Relaxed structures from a DFT study of one Zn atom on free-standing pristine monolayer 1T-ZrS2

They can include metastable forms and reference structures, such as a clean host or a free molecule. Learned potentials proposed many of the starting structures, and made any amorphous part.

A slab (S32ZnZr16), relaxed in r2SCAN+rVV10:
49
Lattice="14.7135 0 0 -7.3568 12.7423 0 0 0 17" pbc="T T F"
S -4.519 12.27 6.546
S 6.355 12.27 6.545
S 8.275 8.926 6.588
S 0.918 2.629 6.703
S 4.652 2.672 6.724
S 11.897 2.673 6.724
S -0.937 5.832 6.702
S 2.773 5.832 6.701
S 6.454 5.796 6.714
S 10.096 5.796 6.714
S -2.789 9.035 6.712
S 0.918 9.042 6.704
S 4.625 9.035 6.712
S -0.887 12.263 6.698
S 2.723 12.263 6.698
S 8.275 2.661 6.771
Zr -6.439 11.16 7.604
Zr 2.826 1.645 8.096
Zr 13.723 1.645 8.094
Zr 0.918 4.789 8.124
Zr 6.425 7.87 8.115
Zr 10.122 7.871 8.115
Zr -0.916 7.968 8.125
Zr 2.75 7.967 8.126
Zr -2.67 11.189 8.09
Zr 4.504 11.188 8.088
Zr 6.46 1.606 8.236
Zr 10.088 1.606 8.237
Zr 8.274 4.747 8.245
Zr -2.759 4.78 8.189
Zr 4.594 4.779 8.19
Zr 0.917 11.147 8.175
S 0.917 0.455 9.507
S -4.657 10.133 9.521
S 6.491 10.132 9.521
S 4.552 0.504 9.595
S 11.996 0.503 9.594
S -0.911 3.686 9.599
S 2.746 3.686 9.6
S -2.769 6.923 9.591
S 0.917 6.901 9.58
S 4.603 6.924 9.591
S 8.274 6.953 9.61
S -0.946 10.089 9.595
S 2.781 10.09 9.594
S 8.274 0.508 9.659
S 6.417 3.718 9.681
S 10.131 3.718 9.681
Zn 8.273 11.144 10.455

A slab (S32ZnZr16), relaxed in r2SCAN+rVV10:
49
Lattice="14.7135 0 0 -7.3568 12.7423 0 0 0 17" pbc="T T F"
S 1.005 2.684 6.697
S 4.647 2.686 6.741
S 11.937 2.675 6.676
S 2.819 5.848 6.727
S 10.123 5.847 6.719
S -0.885 5.855 6.702
S 4.648 9.005 6.691
S 8.283 9.004 6.677
S -2.731 9.052 6.703
S 0.962 9.053 6.697
S 6.465 12.23 6.674
S -4.532 12.275 6.696
S -0.885 12.263 6.727
S 2.764 12.268 6.691
S 8.286 2.685 6.751
S 6.466 5.837 6.751
Zr -0.887 1.704 7.984
Zr -6.327 11.125 7.983
Zr 4.561 11.13 7.996
Zr -0.881 7.988 8.118
Zr 6.473 1.613 8.244
Zr 2.879 1.664 8.174
Zr 10.071 1.662 8.167
Zr -2.729 4.825 8.153
Zr 0.957 4.826 8.154
Zr 4.632 4.803 8.244
Zr 8.314 4.803 8.234
Zr 6.472 7.894 8.167
Zr -4.544 7.969 8.153
Zr 2.779 7.973 8.158
Zr -2.7 11.162 8.154
Zr 0.935 11.166 8.158
S 0.947 0.549 9.645
S 4.616 0.535 9.634
S 8.338 0.541 9.647
S 11.996 0.558 9.64
S -0.883 3.698 9.566
S 2.769 3.733 9.634
S 10.179 3.735 9.63
S -2.713 6.931 9.604
S 0.947 6.93 9.598
S 4.635 6.953 9.647
S 8.322 6.951 9.63
S -4.598 10.132 9.566
S -0.884 10.101 9.598
S 2.836 10.134 9.574
S 6.479 10.114 9.64
S 6.48 3.743 9.685
Zn 6.469 12.232 10.325
